Relaxed surfaces of ZnK2S2 (Ibam)

Miller indices refer to the conventional cell with roughly a = 6.8 Å, b = 12.6 Å, c = 6.1 Å. A slab's termination, or an adsorbate's site, needn't be the most stable one. Unless it was free, the lattice is the bulk crystal's, which may come from another functional.

A (010) slab (8 K, 8 S and 4 Zn atoms), relaxed in r2SCAN:
20
Lattice="6.171 0 0 0 6.7012 0 0 0 25.5751" pbc="T T F"
K 3.085 1.214 7.8
K 0 5.487 7.8
S 0 2.066 8.337
S 3.085 4.635 8.337
Zn 1.543 3.351 9.626
Zn 4.628 3.351 9.626
S 3.085 2.084 10.911
S 0 4.617 10.911
K 0 1.126 11.469
K 3.085 5.575 11.469
K 3.085 2.224 14.106
K 0 4.477 14.106
S 0 1.266 14.664
S 3.085 5.435 14.664
Zn 1.543 0 15.949
Zn 4.628 0 15.949
S 3.085 1.284 17.238
S 0 5.417 17.238
K 0 2.136 17.775
K 3.085 4.565 17.775

A (110) slab (12 K, 12 S and 6 Zn atoms), relaxed in r2SCAN:
30
Lattice="6.171 0 0 3.0855 7.1608 0 0 0 33.0619" pbc="T T F"
K 6.171 0.536 7.956
S 3.085 0.485 8.884
K 6.171 4.503 9.59
S 3.085 5.447 10.115
Zn 4.649 7.149 10.638
Zn 7.693 7.149 10.638
S 6.171 1.736 11.089
K 3.085 2.686 11.621
S 6.171 6.611 12.367
K 3.085 6.565 13.451
K 6.171 3.704 13.708
S 3.085 3.673 14.803
K 3.085 0.469 15.436
S 6.171 1.404 16.027
Zn 1.546 3.136 16.531
Zn 4.625 3.136 16.531
S 6.171 4.867 17.035
K 3.085 5.802 17.626
S 3.085 2.598 18.259
K 6.171 2.567 19.354
K 6.171 6.867 19.611
S 3.085 6.821 20.695
K 3.085 3.585 21.441
S 6.171 4.535 21.972
Zn 4.608 6.283 22.424
Zn 7.734 6.283 22.424
S 3.085 0.824 22.947
K 6.171 1.768 23.472
S 3.085 5.786 24.178
K 6.171 5.735 25.106

A (130) slab (12 K, 12 S and 6 Zn atoms), relaxed in r2SCAN:
30
Lattice="6.171 0 0 3.0855 11.8781 0 0 0 28.191" pbc="T T F"
K 6.171 5.334 7.885
S 3.085 5.465 8.809
K 3.085 8.51 10.134
S 6.171 7.557 10.181
Zn 1.55 5.768 10.595
Zn 4.621 5.768 10.595
K 3.085 2.924 10.837
S 6.171 4.017 10.866
K 6.171 10.387 11.512
S 3.085 10.862 12.338
S 3.085 6.118 12.367
K 6.171 6.634 13.326
S 3.085 1.171 13.538
K 6.171 2.3 13.52
Zn 4.593 11.342 14.095
Zn 7.749 11.342 14.095
K 3.085 8.505 14.671
S 6.171 9.634 14.653
K 3.085 4.172 14.865
S 6.171 4.687 15.824
S 3.085 11.821 15.853
K 3.085 0.418 16.679
S 3.085 6.789 17.325
K 6.171 7.881 17.354
Zn 1.535 5.037 17.596
Zn 4.636 5.037 17.596
S 3.085 3.249 18.01
K 6.171 2.295 18.057
S 6.171 5.34 19.382
K 3.085 5.471 20.306

A (101) slab (12 K, 12 S and 6 Zn atoms), relaxed in r2SCAN:
30
Lattice="7.7973 0 0 -2.4757 7.3938 0 0 0 27.6528" pbc="T T F"
K -1.327 5.82 7.824
S 1.213 4.063 7.955
K 3.333 1.788 8.442
Zn 2.98 5.229 8.417
S 3.592 7.379 8.414
K -0.552 2.48 9.918
S 4.556 4.299 10.003
Zn 4.648 6.661 10.39
S 1.549 0.095 10.646
K 1.495 5.517 11.063
K 3.656 1.99 12.274
S 6.187 0.009 12.44
Zn 0.586 0.891 12.662
K 5.809 5 12.96
S 0.661 3.222 13.056
S 1.781 0.171 14.597
K 1.955 5.787 14.693
Zn 1.856 2.502 14.991
S 4.053 3.383 15.213
K 6.583 1.403 15.379
K -1.529 5.27 16.589
S 0.893 3.298 17.007
Zn 3.115 4.125 17.263
K 2.994 0.913 17.735
S 3.208 6.487 17.65
K 6.906 1.605 19.211
S 4.171 3.407 19.239
Zn 4.784 5.558 19.236
S -1.247 6.723 19.698
K 1.293 4.966 19.829
